Relaxed structures: amorphous Si49Hf31Al20 oxynitride with 25% N

A learned potential made each cell by melting and quenching, and DFT then relaxed it at 0 K.

A cell of the glass, with its volume free (Al7Hf11N15O46Si18), relaxed in r2SCAN+rVV10:
97
Lattice="10.5219 0 0 0 10.5219 0 0 0 10.5219" pbc="T T T"
O 6.117 1.383 0.067
O 10.432 8.754 0.185
O 4.682 9.794 0.184
Hf 7.863 2.527 0.276
O 0.6 6.075 0.443
O 3.749 4.444 0.539
Si 1.083 9.875 0.526
O 7.318 9.61 0.643
Hf 5.789 4.945 0.731
Si 5.987 10.495 0.818
Si 3.92 8.556 0.892
O 7.99 6.892 0.964
O 2.361 8.979 1
Si 2.428 3.776 1.282
O 6.764 3.552 1.573
O 2.783 2.409 2.002
O 0.576 10.489 1.956
Si 0.783 6.021 2.075
O 8.393 1.489 2.206
O 4.592 8.334 2.335
O 5.84 0.209 2.465
N 1.669 4.693 2.501
O 5.163 5.52 2.5
Si 8.501 7.227 2.469
O 9.48 8.465 2.644
O 9.699 5.915 2.748
O 1.369 7.358 2.82
Al 9.997 1.058 2.9
Al 6.995 1.294 3.333
Al 0.479 9.055 3.259
O 0.305 2.434 3.391
N 7.255 7.405 3.601
Hf 5.795 8.976 3.795
Hf 2.142 2.817 3.887
Si 4.857 5.356 4.08
O 3.67 1.486 4.267
O 7.43 10.329 4.3
O 4.051 3.943 4.403
O 1.914 9.098 4.44
N 10.202 10.447 4.417
O 3.875 6.589 4.539
Al 2.259 7.312 4.497
N 6.355 2.416 4.628
Hf 10.214 5.202 4.698
N 6.391 5.148 4.948
Si 4.696 2.466 5.007
Si 7.268 6.604 5.087
N 8.914 3.636 5.257
O 4.655 9.479 5.306
Si 8.756 10.186 5.261
Si 7.227 3.671 5.429
O 1.13 4.002 5.365
N 0.813 6.765 5.521
Al 1.294 10.304 5.579
O 8.732 6.27 5.761
O 1.61 1.526 5.85
O 6.452 7.678 6.02
O 8.74 8.797 6.013
O 8.608 0.861 6.417
Hf 10.416 2.783 6.426
N 4.315 2.439 6.671
Hf 10.063 7.605 6.836
Si 4.422 9.604 6.913
O 6.913 3.459 7.115
O 0.558 9.517 7.073
N 2.887 10.384 7.224
Si 2.918 1.649 7.264
O 5.64 10.472 7.548
Si 6.005 7.407 7.569
O 6.092 5.814 7.735
N 4.429 8.037 7.666
O 10.143 4.217 7.797
O 1.807 2.722 7.962
Si 8.803 0.731 8.052
O 10.194 1.558 8.108
Hf 5.639 1.793 8.301
Si 1.683 9.755 8.32
Si 6.655 4.476 8.412
O 3.101 5.723 8.486
O 8.895 9.826 8.708
O 7.73 1.665 8.826
N 9.717 6.902 8.806
Si 3.402 7.282 8.799
O 6.915 7.957 8.75
N 1.958 8.157 8.85
O 3.725 1.719 8.905
Hf 3.361 3.845 9.067
N 5.414 3.774 9.306
Al 0.752 2.094 9.466
Hf 9.735 4.904 9.516
N 1.313 0.285 9.667
N 7.758 4.571 9.717
Al 0.613 7.425 9.81
Hf 8.342 8.376 9.98
O 1.696 3.448 10.332
O 9.828 2.832 10.394
O 4.069 7.278 10.364

A cell of the glass, with its volume free (Al8Hf12N16O48Si18), relaxed in r2SCAN+rVV10:
102
Lattice="10.7691 0 0 0 10.7691 0 0 0 10.7691" pbc="T T T"
Al 7.736 0.649 0.027
Si 2.243 5.071 0.094
O 6.96 2.447 0.415
N 0.74 5.737 0.518
Si 8.288 8.349 0.515
N 6.098 10.495 0.463
Al 4.026 7.312 0.677
N 9.922 7.846 0.827
N 3.54 5.582 0.984
O 2.992 10.634 1.024
Hf 4.623 0.946 1.115
O 8.878 1.351 1.255
O 0.848 1.635 1.329
Si 0.167 9.204 1.399
O 8.801 4.75 1.634
Hf 10.209 6.055 1.977
O 7.694 8.398 2.002
O 1.474 8.458 2.02
O 4.686 8.181 2.076
Si 10.27 1.239 2.164
O 4.625 2.765 2.164
Hf 8.006 3.07 2.229
N 10.379 10.344 2.495
O 2.061 3.58 2.942
Hf 3.501 4.991 2.942
Hf 6.261 9.456 2.894
O 5.102 0.385 3.018
N 9.795 2.45 3.309
O 6.58 4.087 3.285
Si 1.588 7.915 3.571
O 10.646 5.073 3.749
O 5.15 6.088 3.748
N 2.65 6.639 3.702
Al 4.235 7.705 3.843
N 10.662 7.693 3.845
O 7.144 1.863 3.948
Hf 5.114 2.217 3.921
O 7.857 10.299 4.089
Si 6.471 5.355 4.284
O 7.82 6.258 4.281
O 2.577 9.063 4.314
O 2.988 1.361 4.403
Si 2.374 2.906 4.388
Si 10.385 3.57 4.442
Hf 9.829 9.674 4.425
N 5.594 8.649 4.621
N 3.827 3.735 4.784
Hf 9.587 6.355 5.102
Al 2.341 10.618 5.116
Si 7.643 0.921 5.215
O 0.984 3.089 5.214
N 0.57 0.009 5.33
O 9.336 4.23 5.555
O 6.169 4.728 5.798
O 9.018 0.345 5.949
O 9.473 8.293 6.006
O 6.412 0.276 6.127
Al 6.226 9.199 6.227
O 7.619 2.339 6.383
Al 4.469 4.248 6.42
Si 10.502 0.557 6.668
O 3.015 10.562 6.8
O 8.905 6.24 7.051
Hf 7.829 4.391 7.181
O 10.46 2.044 7.333
O 4.175 2.726 7.266
O 4.023 5.625 7.37
O 4.943 8.88 7.405
Si 8.808 7.863 7.467
N 7.404 8.739 7.684
Al 6.925 1.471 7.754
Si 3.436 9.31 7.761
O 2.63 7.877 7.894
O 10.616 10.381 7.944
O 6.813 5.738 8.277
O 6.518 3.107 8.538
Si 3.574 6.621 8.514
O 5.748 0.471 8.571
Hf 3.809 1.326 8.55
O 9.108 3.895 8.569
Si 9.621 2.395 8.685
O 9.974 7.935 8.707
O 8.359 1.313 8.967
O 2.307 5.879 9.345
Hf 6.072 9.317 9.304
Al 9.964 9.715 9.347
N 3.621 9.997 9.283
O 2.087 1.236 9.625
N 4.855 7.171 9.643
Si 6.295 6.194 9.695
O 10.522 2.331 9.991
Hf 0.762 7.36 10.042
Si 6.027 3.252 10.09
O 4.629 2.355 10.175
N 8.381 9.728 10.27
O 7.296 7.298 10.43
O 6.045 4.806 10.547
N 0.688 9.614 10.522
Si 2.452 9.812 10.517
Si 1.212 2.166 10.616
O 2.104 3.499 10.643
O 2.617 8.121 10.675

A cell of the glass, with its volume free (Al7Hf11N15O46Si18), relaxed in r2SCAN+rVV10:
97
Lattice="10.5608 0 0 0 10.5608 0 0 0 10.5608" pbc="T T T"
O 8.375 3.963 0.003
O 6.714 8.71 0.186
Si 2.857 2.981 0.319
O 7.589 6.43 0.253
O 4.118 8.228 0.5
Al 5.747 7.287 0.568
O 10.111 5.762 0.788
O 3.067 0.077 0.874
Si 8.539 5.236 0.91
Al 3.909 5.326 1.023
O 4.329 3.51 1.133
O 1.714 2.632 1.377
Si 3.412 9.265 1.555
O 6.901 2.115 1.711
Hf 0.983 6.943 1.823
O 5.462 6.122 1.87
O 9.545 1.895 2.118
O 1.933 8.748 2.186
N 2.684 5.874 2.336
O 7.989 5.054 2.401
Al 5.432 2.921 2.466
Al 0.623 2.153 2.62
Si 8.12 1.457 2.731
O 4.527 9.372 2.726
O 8.079 10.381 2.678
Si 6.585 5.68 3.024
O 1.664 0.795 3.353
N 10.08 7.99 3.414
O 7.095 7.155 3.495
N 4.268 2.143 3.624
N 5.786 4.367 3.73
Hf 8.133 8.797 3.827
O 0.843 5.932 4.047
Si 2.508 6.133 3.986
O 0.558 3.149 4.07
Si 2.996 1.264 4.194
O 7.735 2.042 4.174
Hf 1.217 9.285 4.152
Si 4.837 9.555 4.308
O 2.728 7.712 4.419
O 6.102 10.502 4.526
Si 10.344 6.965 4.823
N 3.331 10.27 4.931
O 10.377 10.51 5.005
Hf 4.536 3.6 5.101
O 5.197 8.219 5.098
Al 6.735 1.34 5.399
N 3.375 5.511 5.355
O 2.544 2.278 5.478
Si 1.008 2.979 5.578
O 9.159 6.128 5.573
O 8.21 8.805 5.778
Al 3.97 7.321 5.875
N 0.592 8.021 5.854
O 5.624 2.436 6.284
O 1.308 4.329 6.429
Si 0.045 0.423 6.53
Si 3.117 10.077 6.637
O 7.615 0.675 6.705
N 0.025 2.095 6.657
Si 2.653 5.104 6.915
O 1.573 10.483 6.934
O 3.082 8.476 6.978
Si 8.922 5.723 7.142
Si 8.103 9.774 7.06
O 8.945 4.122 7.188
O 4.243 0.257 7.432
O 3.954 4.161 7.431
O 4.706 6.774 7.439
N 9.758 10.039 7.717
O 7.444 6.108 7.846
Hf 0.765 8.207 7.787
Si 9.826 2.963 7.925
N 2.114 6.254 8.061
N 9.919 6.596 8.248
Hf 4.764 1.901 8.402
Hf 5.608 5.249 8.377
N 7.289 9.061 8.361
O 8.861 1.997 8.744
O 0.315 3.67 8.923
O 6.117 3.382 9.037
Hf 3.443 7.55 9.07
O 2.25 9.249 9.145
Hf 8.308 7.544 9.3
Si 9.77 10.327 9.504
N 5.941 0.806 9.643
N 3.083 1.965 9.553
Hf 0.863 5.415 9.555
Si 6.857 9.995 9.737
Al 2.211 0.337 9.94
O 9.866 8.705 9.869
O 0.473 0.577 9.983
N 4.798 6.098 9.982
Hf 7.465 2.236 10.131
O 8.331 0.164 10.263
O 2.546 4.559 10.44
O 1.708 7.054 10.518

A cell of the glass, with its volume free (Al8Hf11N16O46Si18), relaxed in r2SCAN+rVV10:
99
Lattice="10.6787 0 0 0 10.6787 0 0 0 10.6787" pbc="T T T"
O 2.023 0.357 0.068
Hf 0.309 9.681 0.147
O 4.105 2.061 0.304
O 9.268 8.825 0.334
N 6.751 9.849 0.514
Si 7.746 8.433 0.591
O 9.425 3.347 0.903
O 0.374 5.358 0.91
N 4.471 7.281 0.855
O 1.143 8.053 0.91
Si 9.322 1.645 0.988
Si 7.716 3.428 0.992
Si 3.039 1.208 1.142
O 4.537 4.59 1.105
N 7.64 1.775 1.405
Hf 6.062 6.143 1.599
Si 0.973 6.694 1.806
O 10.467 0.951 1.938
N 4.074 0.206 1.986
N 2.173 2.384 2.03
O 7.542 4.628 2.108
O 7.736 7.727 2.14
Hf 6.171 0.238 2.325
Al 3.104 4.152 2.304
N 2.399 5.917 2.311
Si 3.663 7.054 2.377
Hf 9.586 4.799 2.646
N 10.294 6.757 2.828
Si 0.781 1.949 2.88
O 3.019 8.427 2.909
N 10.619 3.305 3.343
N 5.009 6.486 3.295
Si 9.001 7.746 3.312
Si 3.818 9.792 3.264
O 5.419 9.505 3.465
O 9.327 9.258 3.709
O 3.601 3.765 3.905
O 7.218 0.663 4.161
O 0.519 1.104 4.311
O 2.926 10.383 4.427
O 8.323 6.842 4.465
O 4.896 1.618 4.64
O 8.737 4.371 4.614
Hf 9.654 2.566 5.042
Si 3.742 2.684 5.043
Si 5.274 6.536 4.981
Al 9.326 9.956 5.318
Al 1.72 0.321 5.437
Si 6.215 0.979 5.436
O 6.012 7.916 5.364
N 6.344 5.294 5.457
Si 8.006 5.613 5.473
O 2.427 1.994 5.753
O 3.937 6.482 5.922
O 0.34 9.741 5.954
O 9.274 0.887 6.165
O 6.833 2.33 6.18
O 0.121 3.36 6.327
O 8.195 9.103 6.272
O 4.196 3.464 6.428
Al 5.916 3.825 6.401
Si 6.62 8.909 6.47
N 5.703 10.372 6.472
O 2.409 10.169 7.028
N 8.602 5.724 7.073
O 1.354 7.598 7.184
O 1.807 4.986 7.301
Si 1.088 9.146 7.302
Hf 2.306 3.066 7.631
Hf 3.009 6.608 7.614
Al 4.231 10.239 7.668
Hf 10.198 4.622 7.761
O 6.465 7.986 7.875
O 0.903 1.587 8.031
O 6.414 4.288 7.995
Hf 9.622 0.91 8.218
O 3.708 8.477 8.339
N 3.54 1.229 8.409
O 8.96 2.883 8.37
Hf 7.052 6.181 8.488
N 0.519 9.793 8.787
O 7.96 10.626 8.755
Al 1.944 0.448 8.886
Al 7.274 3.083 8.879
O 4.865 6.182 8.958
O 3.89 3.673 9.095
O 10.446 6.004 9.191
O 5.285 10.072 9.177
O 0.92 3.74 9.345
N 6.176 1.775 9.408
Si 4.514 2.147 9.433
Si 6.65 0.149 9.677
O 2.406 5.863 9.847
Hf 5.137 8.145 9.831
Si 0.902 5.22 10.03
Al 4.001 5.138 10.161
O 9.808 0.908 10.316
O 7.258 4.162 10.314
N 7.034 7.122 10.409

A cell of the glass, with its volume free (Al7Hf11N15O46Si18), relaxed in r2SCAN+rVV10:
97
Lattice="10.5774 0 0 0 10.5774 0 0 0 10.5774" pbc="T T T"
Al 1.857 2.175 0.215
O 9.515 6.701 0.55
Si 4.947 7.625 0.548
N 7.326 2.228 0.597
N 2.638 3.739 0.616
O 5.461 3.904 0.834
Si 3.791 10.537 0.787
N 3.818 8.836 0.894
O 0.314 2.602 0.974
O 0.753 8.483 1.032
N 2.154 0.485 1.139
Si 6.582 0.757 1.179
O 4.024 6.392 1.18
O 6.473 7.322 1.174
Hf 9.075 1.798 1.409
O 4.998 0.695 1.646
Si 10.015 7.716 1.754
Hf 4.081 4.453 2.037
O 8.787 8.7 2.031
Hf 2.339 7.291 2.102
O 9.063 3.667 2.272
N 7.663 0.504 2.443
Hf 0.762 3.917 2.541
O 10.132 0.35 2.715
O 2.22 5.351 2.709
Al 1.316 0.687 2.847
Al 6.621 6.79 2.825
Si 8.771 9.988 3.033
N 0.209 7.063 3.106
O 5.386 5.617 3.291
N 1.508 2.389 3.549
Si 8.365 4.396 3.574
N 8.131 6.137 3.598
O 3.411 7.72 3.73
O 3.997 3.474 3.838
O 6.168 8.096 3.953
O 1.806 10.123 4.056
Si 9.769 6.291 4.209
N 7.026 3.653 4.266
N 9.982 4.56 4.343
O 8.713 9.382 4.534
Si 4.662 8.03 4.642
Hf 5.126 4.588 5.062
O 6.685 0.635 5.273
Si 6.883 2.309 5.261
Hf 2.672 2.557 5.287
O 4.538 9.446 5.433
Si 1.471 10.2 5.621
O 8.536 2.096 5.731
Al 9.882 3.355 5.849
O 5.149 6.837 5.767
O 9.365 6.887 5.829
Hf 7.311 7.509 5.806
O 0.004 0.149 6.036
N 5.387 2.625 5.974
O 3.085 4.575 6.053
Hf 8.639 0.062 6.223
O 2.537 0.702 6.306
N 1.014 3.119 6.33
O 1.579 8.725 6.299
Si 5.735 10.195 6.253
N 7.027 9.202 6.65
O 0.836 5.855 6.781
O 9.066 4.455 6.929
Si 1.724 4.473 7.02
Si 9.82 5.835 7.109
O 5.401 4.677 7.211
O 5.048 0.263 7.568
Si 5.088 3.091 7.592
O 7.054 6.683 7.662
O 3.538 2.583 7.78
O 3.162 7.357 7.789
Si 2.016 8.434 7.816
Hf 4.88 6.437 7.99
O 8.476 0.328 8.179
Al 2.972 0.939 8.175
O 2.44 9.823 8.543
O 9.575 6.317 8.631
O 1.671 4.43 8.655
N 6.006 2.605 8.904
O 0.784 8.233 8.919
Al 5.683 0.805 9.141
O 1.494 1.329 9.281
O 3.981 5.298 9.321
O 8.563 8.58 9.498
O 5.563 7.484 9.589
Si 8.282 10.154 9.609
Hf 7.656 6.79 9.674
Al 0.187 6.839 9.842
O 4.037 0.681 9.861
Si 2.551 4.892 9.952
O 7.338 4.855 9.959
Hf 0.97 10.088 10.113
Si 6.551 3.458 10.29
N 6.735 10.404 10.289
O 9.627 0.181 10.484
O 1.643 6.168 10.565

A cell of the glass, with its volume free (Al8Hf12N16O48Si18), relaxed in r2SCAN+rVV10:
102
Lattice="10.9116 0 0 0 10.9116 0 0 0 10.9116" pbc="T T T"
N 2.344 6.231 0.025
N 4.541 4.524 0.194
O 0.1 3.821 0.304
Hf 2.487 4.002 0.4
O 6.572 6.849 0.385
N 8.862 8.298 0.435
Hf 4.455 10.166 1.086
O 2.36 10.478 1.137
N 10.218 1.59 1.407
Si 8.833 0.708 1.476
Al 1.552 6.61 1.602
O 1.972 2.567 1.75
O 0.14 7.522 1.805
Si 9.533 8.048 1.967
O 4.788 6.753 2.092
Al 2.372 0.954 2.215
Al 6.626 6.557 2.199
O 1.528 4.973 2.272
O 5.599 9.306 2.407
O 8.419 6.982 2.609
O 4.071 0.749 2.705
Hf 0.199 3.071 2.725
O 2.487 7.616 2.839
N 8.106 0.42 2.944
O 9.654 4.42 2.885
N 9.892 9.168 3.25
O 1.185 0.956 3.521
O 6.209 2.643 3.548
Si 3.906 6.941 3.487
N 6.727 5.474 3.604
Si 5.728 9.15 4.033
Si 8.585 9.983 3.952
Al 1.707 5.26 4.066
Hf 0.808 8.389 4.132
Hf 8.799 5.527 4.17
O 3.393 5.592 4.185
O 7.345 8.936 4.197
O 0.431 6.48 4.325
Si 6.306 4.088 4.391
Hf 4.807 1.394 4.546
Hf 8.062 1.843 4.535
O 9.985 2.327 4.49
O 1.209 3.66 4.493
N 4.699 7.933 4.564
O 2.339 9.942 4.76
Si 1.744 0.548 5.001
O 7.817 3.835 5.075
N 5.225 10.375 5.123
O 3.008 1.504 5.354
O 5.159 3.927 5.533
N 8.742 10.785 5.513
Al 10.866 3.294 5.654
Al 3.712 9.038 5.722
O 6.549 1.515 5.836
O 10.004 4.813 5.8
O 2.35 7.814 5.976
N 0.016 8.905 6.035
O 0.508 0.579 6.08
Si 10.202 10.378 6.431
O 8.788 6.77 6.556
Hf 6.8 10.591 6.693
Si 1.096 8.035 7.041
O 7.022 8.675 7.004
O 0.525 3.165 7.241
O 2.785 4.712 7.152
Si 9.975 5.747 7.154
Hf 4.858 4.915 7.296
O 6.444 6.08 7.416
O 4.247 9.433 7.443
Si 7.523 7.25 7.488
N 0.463 6.546 7.577
Si 1.958 3.462 7.824
O 2.713 2.048 8.011
O 9.699 10.332 7.97
O 9.432 4.94 8.403
O 6.944 0.398 8.539
O 5.137 3.573 8.612
N 1.927 8.388 8.56
Hf 2.114 6.207 8.848
O 4.139 6.336 8.8
Si 3.418 9.205 8.804
O 8.058 7.572 9.056
O 1.801 4.164 9.32
O 2.688 10.705 9.295
Si 2.574 1.415 9.501
O 9.426 2.581 9.803
Hf 9.297 9.692 9.833
Al 9.559 4.324 9.994
Si 6.855 0.846 10.101
O 1.036 1.546 10.082
Si 4.995 3.146 10.209
N 3.614 2.184 10.539
O 6.448 2.388 10.459
N 3.762 8.769 10.472
O 0.132 9.755 10.542
Si 8.091 6.988 10.628
Al 1.838 9.595 10.575
O 5.646 10.899 10.736
Si 10.652 2.233 10.781
Hf 4.456 6.549 10.847
N 8.279 0.268 10.878
O 8.72 5.544 10.867
